Relaxed structures: Fm-3m Ir(100) on I41/a CaZnF4(001)

4 cells of Ir(100) on 1 of CaZnF4(001), with [01-1] along [100]; the film is strained by −3.3% and −3.3% in the plane and +2.5% along its normal. The learned potential PET-MAD placed the film on the substrate, for up to three pairs of terminations. DFT then relaxed up to 6 Å on each side of the interface, with the rest of the substrate held and the rest of the film rigid, and the same atoms of each slab alone.

The interface (Ca7F28Ir28Zn7), relaxed in r2SCAN+rVV10:
70
Lattice="5.2394 0 0 0 5.2394 0 0 0 46.08" pbc="T T F"
F 1.107 1.304 7.022
F 4.13 3.938 7.023
Zn 5.238 0.001 7.829
Ca 2.618 2.621 8.031
F 3.884 0.942 8.872
F 1.35 4.298 8.874
F 1.386 1.712 9.783
F 3.85 3.537 9.781
Ca 2.618 0.003 10.686
Zn 5.237 2.623 10.742
F 4.291 1.244 11.693
F 0.95 3.996 11.692
F 1.665 1.271 12.458
F 3.575 3.968 12.458
Ca 0 0 13.457
Zn 2.62 2.62 13.457
F 3.968 1.665 14.455
F 1.271 3.575 14.455
F 1.271 0.955 15.189
F 3.968 4.285 15.189
Zn 2.62 0 16.187
Ca 0 2.62 16.187
F 3.575 1.348 17.185
F 1.665 3.891 17.185
F 0.955 1.348 17.919
F 4.285 3.891 17.919
Zn 0 0 18.917
Ca 2.62 2.62 18.917
F 3.891 0.955 19.916
F 1.348 4.285 19.916
F 3.891 3.581 20.649
F 1.386 1.675 20.701
Zn 5.236 2.64 21.642
Ca 2.641 5.228 21.679
F 4.409 1.145 22.527
F 0.976 3.984 22.61
F 3.639 3.826 23.416
F 1.819 1.338 23.542
Ca 0.019 5.223 24.233
Zn 2.7 2.586 24.745
F 4.654 2.013 25.073
F 1.889 4.411 25.152
Ir 4.658 1.956 27.238
Ir 2.043 1.964 27.317
Ir 2.024 4.585 27.258
Ir 4.64 4.577 27.367
Ir 0.712 0.644 29.194
Ir 3.332 0.647 29.192
Ir 0.716 3.26 29.197
Ir 3.332 3.26 29.201
Ir 2.024 1.951 31.191
Ir 4.644 1.956 31.175
Ir 2.024 4.571 31.174
Ir 4.643 4.575 31.192
Ir 0.714 0.644 33.154
Ir 3.334 0.644 33.154
Ir 0.714 3.264 33.154
Ir 3.334 3.264 33.154
Ir 2.025 1.953 35.126
Ir 4.645 1.953 35.126
Ir 2.025 4.572 35.126
Ir 4.645 4.572 35.126
Ir 0.717 0.641 37.089
Ir 3.337 0.641 37.089
Ir 0.717 3.261 37.089
Ir 3.337 3.261 37.089
Ir 2.029 1.949 38.986
Ir 4.649 1.949 38.986
Ir 2.029 4.569 38.986
Ir 4.649 4.569 38.986

The strained slab of Fm-3m Ir(100) alone (Ir28), relaxed in r2SCAN+rVV10:
28
Lattice="5.2394 0 0 0 5.2394 0 0 0 25.6" pbc="T T F"
Ir 2.042 1.966 6.953
Ir 4.662 1.966 6.953
Ir 2.042 4.585 6.953
Ir 4.661 4.585 6.953
Ir 0.732 0.656 8.847
Ir 3.352 0.656 8.848
Ir 0.732 3.275 8.847
Ir 3.352 3.275 8.847
Ir 2.042 1.966 10.825
Ir 4.662 1.966 10.824
Ir 2.042 4.585 10.824
Ir 4.662 4.585 10.825
Ir 0.732 0.656 12.8
Ir 3.352 0.656 12.8
Ir 0.732 3.276 12.8
Ir 3.352 3.276 12.8
Ir 2.043 1.964 14.771
Ir 4.662 1.964 14.771
Ir 2.043 4.584 14.771
Ir 4.662 4.584 14.771
Ir 0.735 0.653 16.735
Ir 3.354 0.653 16.735
Ir 0.735 3.272 16.735
Ir 3.354 3.272 16.735
Ir 2.047 1.96 18.632
Ir 4.667 1.96 18.632
Ir 2.047 4.58 18.632
Ir 4.667 4.58 18.632
